Relaxed crystal structures

LiH2SeI (Pmma), relaxed in r2SCAN+rVV10:
{"group": "Pmma", "cell": {"a": 7.296, "b": 4.261, "c": 6.673}, "sites": [["Li", "2a", 0, 0, 0], ["H", "4k", 0.25, 0.2453, 0.4624], ["Se", "2e", 0.25, 0, 0.3063], ["I", "2f", 0.25, 0.5, 0.8439]]}

LiBr·H2O (Pmma), relaxed in r2SCAN+rVV10:
{"group": "Pmma", "cell": {"a": 5.952, "b": 4.004, "c": 5.232}, "sites": [["Li", "2a", 0, 0, 0], ["H", "4k", 0.25, 0.1901, 0.3761], ["O", "2e", 0.25, 0, 0.2588], ["Br", "2f", 0.25, 0.5, 0.7588]]}

LiC2H (P21/m), relaxed in r2SCAN+rVV10:
{"group": "P2_1/m", "cell": {"a": 3.907, "b": 4.03, "c": 6.603, "beta": 105}, "sites": [["Li", "2e", 0.7624, 0.25, -0.0136], ["C", "2e", 0.3134, 0.25, 0.1569], ["C", "2e", 0.5687, 0.25, 0.3114], ["H", "2e", 0.7823, 0.25, 0.4506]]}

LiBr3·2H2O (P2/m), relaxed in r2SCAN+rVV10:
{"group": "P2/m", "cell": {"a": 7.205, "b": 4.635, "c": 5.094, "beta": 88.98}, "sites": [["Li", "1a", 0, 0, 0], ["Br", "1e", 0.5, 0.5, 0], ["Br", "2n", 0.1904, 0.5, 0.2527], ["O", "2m", 0.1834, 0, 0.7333], ["H", "4o", 0.2141, 0.1653, 0.6247]]}

LiCl3·2H2O (P2/m), relaxed in r2SCAN+rVV10:
{"group": "P2/m", "cell": {"a": 6.797, "b": 4.365, "c": 4.96, "beta": 83.84}, "sites": [["Li", "1a", 0, 0, 0], ["Cl", "1e", 0.5, 0.5, 0], ["Cl", "2n", 0.1863, 0.5, 0.222], ["O", "2m", 0.1976, 0, 0.6998], ["H", "4o", 0.2187, 0.1748, 0.58]]}

LiCl3·2H2O (P1), relaxed in r2SCAN+rVV10:
{"group": "P1", "cell": {"a": 7.154, "b": 3.991, "c": 5.457, "alpha": 89.47, "beta": 75.7, "gamma": 93.81}, "sites": [["Li", "1a", 0.035, 0.05, 0.045], ["Cl", "1a", 0.4853, 0.5605, 0.9015], ["Cl", "1a", 0.1286, 0.5602, 0.2427], ["Cl", "1a", 0.7475, 0.5543, 0.6358], ["O", "1a", 0.1587, 0.0588, 0.6948], ["O", "1a", 0.7634, 0.0763, 0.1465], ["H", "1a", 0.1459, 0.2392, 0.5809], ["H", "1a", 0.1641, 0.864, 0.5894], ["H", "1a", 0.7067, 0.1694, 0.3084], ["H", "1a", 0.6618, 0.9377, 0.1011]]}

LiBr3·2H2O (P1), relaxed in r2SCAN+rVV10:
{"group": "P1", "cell": {"a": 7.228, "b": 4.139, "c": 5.419, "alpha": 86.89, "beta": 100.48, "gamma": 92.84}, "sites": [["Li", "1a", 0.025, 0.055, 0.03], ["Br", "1a", 0.5224, 0.4663, 1.016], ["Br", "1a", 0.2559, 0.5139, 0.2787], ["Br", "1a", 0.7642, 0.4201, 0.7438], ["O", "1a", 0.1548, -0.0153, 0.7463], ["O", "1a", 0.8876, 0.9579, 0.2919], ["H", "1a", 0.2096, 0.1561, 0.6488], ["H", "1a", 0.2539, 0.8308, 0.7898], ["H", "1a", 0.951, -0.0925, 0.4624], ["H", "1a", 0.7633, 0.8553, 0.2762]]}

LiBr3·H2O (Cm), relaxed in r2SCAN+rVV10:
{"group": "Cm", "cell": {"a": 10.409, "b": 4.191, "c": 6.894, "beta": 105.5}, "sites": [["Li", "2a", 0, 0, 0], ["O", "2a", 0.1843, 0, 0.0911], ["H", "2a", 0.2329, 0, 0.2319], ["H", "2a", 0.2509, 0, 0.0159], ["Br", "2a", 0.1573, 0, 0.5648], ["Br", "2a", 0.4051, 0, 0.8104], ["Br", "2a", 0.9317, 0, 0.3358]]}

LiBr3·H2O (Cm), relaxed in r2SCAN+rVV10:
{"group": "Cm", "cell": {"a": 10.33, "b": 4.702, "c": 6.9, "beta": 113.19}, "sites": [["Li", "2a", 0, 0, 0], ["O", "2a", 0.1953, 0, 0.0957], ["H", "4b", 0.2538, 0.1607, 0.166], ["Br", "2a", 0.1934, 0, 0.5844], ["Br", "2a", 0.4509, 0, 0.8222], ["Br", "2a", 0.9327, 0, 0.321]]}

LiBr3·2H2O (P1), relaxed in r2SCAN+rVV10:
{"group": "P1", "cell": {"a": 6.406, "b": 4.42, "c": 6.473, "alpha": 84.56, "beta": 114.36, "gamma": 91.8}, "sites": [["Li", "1a", 0, 0, 0], ["Br", "1a", 0.0078, 0.9986, 0.5995], ["Br", "1a", 0.3815, 0.7481, 0.79], ["Br", "1a", 0.8047, 0.493, 0.0168], ["O", "1a", 0.2868, 1.0086, 0.2275], ["O", "1a", 0.5659, 0.4926, 0.4012], ["H", "1a", 0.3814, 0.1801, 0.2956], ["H", "1a", 0.3844, 0.8285, 0.291], ["H", "1a", 0.649, 0.5041, 0.5637], ["H", "1a", 0.6801, 0.5126, 0.3384]]}

LiI3·2H2O (P1), relaxed in r2SCAN+rVV10:
{"group": "P1", "cell": {"a": 6.218, "b": 4.492, "c": 7.462, "alpha": 78.37, "beta": 106.33, "gamma": 98.03}, "sites": [["Li", "1a", 0, 0, 0], ["I", "1a", -0.0615, 0.9367, 0.6077], ["I", "1a", 0.3509, 0.6649, 0.8415], ["I", "1a", 0.7625, 0.4218, 0.0977], ["O", "1a", 0.2432, -0.0081, 0.2096], ["O", "1a", 0.4216, 0.4512, 0.4207], ["H", "1a", 0.3108, 0.1512, 0.2852], ["H", "1a", 0.3066, 0.8038, 0.2822], ["H", "1a", 0.3788, 0.4243, 0.5388], ["H", "1a", 0.5835, 0.4985, 0.4548]]}
